Relaxed structures from a DFT study of the etch step (*Si)3SiF + H2O(g) → (*Si)3Si(OH) + HF(g) (H2O replacing F) on Si(111), with one F on each top Si atom

They can include metastable forms, forms that only their symmetry keeps from distorting, and reference structures, such as a clean host or a free molecule. Many lattices were held, and may come from another functional. Learned potentials proposed many of the starting structures, and made any amorphous part.

A slab (9 F, 11 H, 1 O and 54 Si atoms), relaxed in r2SCAN+rVV10 with the first 27 atoms held:
75
Lattice="11.531 0 0 -5.7655 9.9861 0 0 0 25" pbc="T T F"
H 1.922 1.11 6
H 5.765 1.11 6
H 9.609 1.11 6
H 0 4.438 6
H 3.844 4.438 6
H 7.687 4.438 6
H -1.922 7.767 6
H 1.922 7.767 6
H 5.766 7.767 6
Si 1.922 1.11 7.495
Si 5.765 1.11 7.495
Si 9.609 1.11 7.495
Si 0 4.438 7.495
Si 3.844 4.438 7.495
Si 7.687 4.438 7.495
Si -1.922 7.767 7.495
Si 1.922 7.767 7.495
Si 5.766 7.767 7.495
Si 0 0 8.28
Si 3.844 0 8.28
Si 7.687 0 8.28
Si -1.922 3.329 8.28
Si 1.922 3.329 8.28
Si 5.766 3.329 8.28
Si -3.844 6.657 8.28
Si 0 6.657 8.28
Si 3.844 6.657 8.28
Si 0 0 10.627
Si 3.841 0.006 10.628
Si 7.691 0.007 10.629
Si 1.929 3.321 10.628
Si 5.767 3.331 10.641
Si 9.602 3.319 10.63
Si 0 6.658 10.602
Si 3.855 6.655 10.63
Si 7.673 6.654 10.631
Si 0.001 2.218 11.413
Si 3.852 2.219 11.443
Si -1.918 5.55 11.367
Si 1.918 5.55 11.368
Si -3.844 8.876 11.41
Si 0.001 8.871 11.376
Si 3.845 8.876 11.413
Si 7.682 2.218 11.453
Si 5.762 5.541 11.466
Si -1.903 5.561 13.699
Si 1.914 5.556 13.699
Si 0.003 8.875 13.711
Si 0.002 2.221 13.768
Si 3.857 2.222 13.814
Si 7.676 2.222 13.83
Si -3.843 8.876 13.764
Si 3.844 8.876 13.769
Si 5.761 5.533 13.85
Si 1.923 1.107 14.528
Si 9.615 1.107 14.534
Si 0.005 4.452 14.485
Si 3.787 4.452 14.546
Si 7.745 4.465 14.524
Si -1.909 7.766 14.488
Si 1.912 7.761 14.489
Si 5.768 7.773 14.538
Si 5.763 1.065 14.563
F 5.73 0.749 16.138
F 1.915 1.101 16.137
F 9.635 1.097 16.142
F 0.003 4.481 16.092
F 3.454 4.53 16.123
F 8.02 4.58 16.117
F -1.897 7.744 16.095
F 1.895 7.739 16.095
F 5.775 7.809 16.145
O 5.771 3.41 16.534
H 5.048 3.234 17.145
H 6.525 3.668 17.076

A slab (9 F, 11 H, 1 O and 54 Si atoms), relaxed in r2SCAN+rVV10 with the first 27 atoms held:
75
Lattice="11.531 0 0 -5.7655 9.9861 0 0 0 25" pbc="T T F"
H 1.922 1.11 6
H 5.765 1.11 6
H 9.609 1.11 6
H 0 4.438 6
H 3.844 4.438 6
H 7.687 4.438 6
H -1.922 7.767 6
H 1.922 7.767 6
H 5.766 7.767 6
Si 1.922 1.11 7.495
Si 5.765 1.11 7.495
Si 9.609 1.11 7.495
Si 0 4.438 7.495
Si 3.844 4.438 7.495
Si 7.687 4.438 7.495
Si -1.922 7.767 7.495
Si 1.922 7.767 7.495
Si 5.766 7.767 7.495
Si 0 0 8.28
Si 3.844 0 8.28
Si 7.687 0 8.28
Si -1.922 3.329 8.28
Si 1.922 3.329 8.28
Si 5.766 3.329 8.28
Si -3.844 6.657 8.28
Si 0 6.657 8.28
Si 3.844 6.657 8.28
Si -0.001 0.013 10.631
Si 3.848 0.005 10.628
Si -1.91 3.322 10.631
Si 1.921 3.329 10.64
Si 5.76 3.315 10.625
Si -3.841 6.659 10.603
Si 0.007 6.655 10.632
Si 3.827 6.66 10.626
Si 1.923 9.985 10.628
Si 5.765 5.549 11.346
Si 3.839 2.217 11.442
Si 7.692 2.219 11.406
Si -1.927 5.548 11.385
Si -3.843 8.873 11.378
Si 0.002 8.876 11.418
Si 3.848 8.879 11.413
Si 0.009 2.223 11.465
Si 1.92 5.541 11.453
Si -1.916 5.556 13.725
Si 5.792 5.572 13.671
Si -3.831 8.882 13.713
Si 0.023 2.231 13.847
Si 3.844 2.235 13.811
Si 7.698 2.221 13.759
Si 1.936 5.539 13.827
Si 0.008 8.878 13.776
Si 3.853 8.883 13.768
Si 5.776 1.117 14.524
Si 9.614 1.112 14.539
Si 3.921 4.481 14.524
Si 7.685 4.454 14.468
Si -1.926 7.767 14.5
Si 1.936 7.773 14.537
Si 5.789 7.768 14.479
Si 1.94 1.072 14.566
Si -0.026 4.467 14.572
F 1.954 0.769 16.139
F 5.793 1.142 16.134
F 9.566 1.092 16.144
F 7.559 4.482 16.08
F -0.285 4.621 16.145
F 5.8 7.691 16.087
F -1.954 7.755 16.105
F 1.941 7.8 16.143
O 4.037 4.606 16.195
F 1.938 3.337 16.558
H 4.908 4.655 16.607
H 2.749 3.807 16.725

A slab (9 F, 11 H, 1 O and 54 Si atoms), relaxed in r2SCAN+rVV10 with the first 27 atoms held:
75
Lattice="11.531 0 0 -5.7655 9.9861 0 0 0 25" pbc="T T F"
H 1.922 1.11 6
H 5.765 1.11 6
H 9.609 1.11 6
H 0 4.438 6
H 3.844 4.438 6
H 7.687 4.438 6
H -1.922 7.767 6
H 1.922 7.767 6
H 5.766 7.767 6
Si 1.922 1.11 7.495
Si 5.765 1.11 7.495
Si 9.609 1.11 7.495
Si 0 4.438 7.495
Si 3.844 4.438 7.495
Si 7.687 4.438 7.495
Si -1.922 7.767 7.495
Si 1.922 7.767 7.495
Si 5.766 7.767 7.495
Si 0 0 8.28
Si 3.844 0 8.28
Si 7.687 0 8.28
Si -1.922 3.329 8.28
Si 1.922 3.329 8.28
Si 5.766 3.329 8.28
Si -3.844 6.657 8.28
Si 0 6.657 8.28
Si 3.844 6.657 8.28
Si 0 0 10.627
Si 3.84 0.013 10.631
Si 7.691 0.009 10.629
Si 1.931 3.318 10.631
Si 5.762 3.326 10.641
Si 9.605 3.322 10.628
Si -0.001 6.656 10.602
Si 3.854 6.656 10.629
Si 7.68 6.657 10.628
Si 0.002 2.218 11.413
Si 7.684 2.224 11.444
Si -1.918 5.549 11.375
Si 1.918 5.548 11.368
Si 5.77 5.541 11.444
Si -3.843 8.877 11.412
Si 0 8.87 11.369
Si 3.845 8.876 11.412
Si 3.85 2.221 11.472
Si -1.92 5.547 13.709
Si 1.906 5.552 13.699
Si -0.002 8.857 13.7
Si 0.002 2.218 13.768
Si 7.682 2.227 13.817
Si 5.77 5.537 13.816
Si -3.843 8.877 13.766
Si 3.843 8.874 13.768
Si 3.859 2.227 13.859
Si 5.782 1.048 14.535
Si 1.918 1.105 14.542
Si 9.613 1.106 14.531
Si -0.003 4.448 14.488
Si 3.801 4.481 14.538
Si -1.914 7.756 14.488
Si 1.911 7.757 14.486
Si 5.767 7.77 14.53
Si 7.726 4.459 14.559
F 5.875 0.739 16.12
F 1.884 1.083 16.149
F 9.623 1.098 16.14
F 0.009 4.473 16.094
F 7.988 4.611 16.136
F 3.576 4.717 16.121
F 1.89 7.743 16.093
F -1.89 7.753 16.095
F 5.769 7.783 16.139
O 5.658 3.267 16.566
H 6.044 2.59 17.131
H 5.279 3.926 17.158

A slab (9 F, 11 H, 1 O and 54 Si atoms), relaxed in r2SCAN+rVV10 with the first 27 atoms held:
75
Lattice="11.531 0 0 -5.7655 9.9861 0 0 0 25" pbc="T T F"
H 1.922 1.11 6
H 5.765 1.11 6
H 9.609 1.11 6
H 0 4.438 6
H 3.844 4.438 6
H 7.687 4.438 6
H -1.922 7.767 6
H 1.922 7.767 6
H 5.766 7.767 6
Si 1.922 1.11 7.495
Si 5.765 1.11 7.495
Si 9.609 1.11 7.495
Si 0 4.438 7.495
Si 3.844 4.438 7.495
Si 7.687 4.438 7.495
Si -1.922 7.767 7.495
Si 1.922 7.767 7.495
Si 5.766 7.767 7.495
Si 0 0 8.28
Si 3.844 0 8.28
Si 7.687 0 8.28
Si -1.922 3.329 8.28
Si 1.922 3.329 8.28
Si 5.766 3.329 8.28
Si -3.844 6.657 8.28
Si 0 6.657 8.28
Si 3.844 6.657 8.28
Si 0 0 10.627
Si 3.84 0.013 10.631
Si 7.692 0.01 10.629
Si 1.931 3.318 10.631
Si 5.764 3.326 10.642
Si 9.604 3.322 10.629
Si 0 6.656 10.602
Si 3.855 6.655 10.629
Si 7.681 6.657 10.628
Si 0.001 2.218 11.412
Si 7.684 2.224 11.45
Si -1.917 5.549 11.376
Si 1.919 5.548 11.368
Si 5.77 5.541 11.444
Si -3.842 8.877 11.412
Si 0.001 8.871 11.367
Si 3.845 8.876 11.411
Si 3.85 2.222 11.47
Si -1.919 5.548 13.711
Si 1.906 5.553 13.699
Si -0.002 8.858 13.698
Si 0.001 2.218 13.768
Si 7.681 2.228 13.825
Si 5.772 5.538 13.816
Si -3.842 8.877 13.767
Si 3.843 8.875 13.767
Si 3.86 2.229 13.857
Si 5.78 1.047 14.536
Si 1.919 1.106 14.539
Si 9.614 1.105 14.532
Si -0.002 4.448 14.488
Si 3.802 4.482 14.536
Si -1.912 7.757 14.488
Si 1.911 7.759 14.485
Si 5.767 7.77 14.53
Si 7.725 4.461 14.562
F 5.861 0.728 16.12
F 1.886 1.085 16.147
F 9.628 1.094 16.14
F 0.012 4.473 16.095
F 7.983 4.619 16.139
F 3.58 4.719 16.12
F 1.889 7.746 16.092
F -1.886 7.755 16.094
F 5.767 7.785 16.139
O 5.659 3.254 16.563
H 5.97 2.545 17.134
H 5.233 3.9 17.137

A slab (8 F, 10 H, 1 O and 54 Si atoms), relaxed in r2SCAN+rVV10 with the first 27 atoms held:
73
Lattice="11.531 0 0 -5.7655 9.9861 0 0 0 25" pbc="T T F"
H 1.922 1.11 6
H 5.765 1.11 6
H 9.609 1.11 6
H 0 4.438 6
H 3.844 4.438 6
H 7.687 4.438 6
H -1.922 7.767 6
H 1.922 7.767 6
H 5.766 7.767 6
Si 1.922 1.11 7.495
Si 5.765 1.11 7.495
Si 9.609 1.11 7.495
Si 0 4.438 7.495
Si 3.844 4.438 7.495
Si 7.687 4.438 7.495
Si -1.922 7.767 7.495
Si 1.922 7.767 7.495
Si 5.766 7.767 7.495
Si 0 0 8.28
Si 3.844 0 8.28
Si 7.687 0 8.28
Si -1.922 3.329 8.28
Si 1.922 3.329 8.28
Si 5.766 3.329 8.28
Si -3.844 6.657 8.28
Si 0 6.657 8.28
Si 3.844 6.657 8.28
Si 0.001 0 10.627
Si 3.845 0 10.627
Si -1.918 3.328 10.628
Si 1.924 3.33 10.627
Si 5.767 3.326 10.623
Si -3.84 6.657 10.625
Si 0.003 6.655 10.631
Si 3.841 6.657 10.626
Si 1.923 9.983 10.628
Si 0.004 2.218 11.413
Si 3.845 2.219 11.408
Si 7.691 2.217 11.407
Si -1.921 5.546 11.417
Si 1.925 5.546 11.423
Si 5.767 5.547 11.395
Si -3.842 8.876 11.41
Si 0.001 8.875 11.415
Si 3.847 8.875 11.415
Si 5.756 5.546 13.738
Si 0.006 2.221 13.769
Si 3.846 2.236 13.759
Si 7.692 2.22 13.76
Si -1.92 5.548 13.775
Si 1.934 5.545 13.781
Si -3.843 8.879 13.765
Si 0.003 8.878 13.772
Si 3.848 8.876 13.772
Si 1.933 1.113 14.517
Si 5.763 1.117 14.51
Si 9.614 1.111 14.522
Si 0.005 4.439 14.529
Si 7.675 4.444 14.504
Si -1.921 7.77 14.524
Si 1.925 7.768 14.529
Si 5.771 7.756 14.515
Si 3.851 4.445 14.565
F 1.939 1.11 16.124
F 9.608 1.119 16.128
F 5.754 1.159 16.12
F -0.014 4.432 16.133
F 7.612 4.437 16.115
F 5.779 7.732 16.121
F -1.923 7.771 16.131
F 1.919 7.784 16.134
O 3.769 4.513 16.205
H 4.478 4.142 16.742
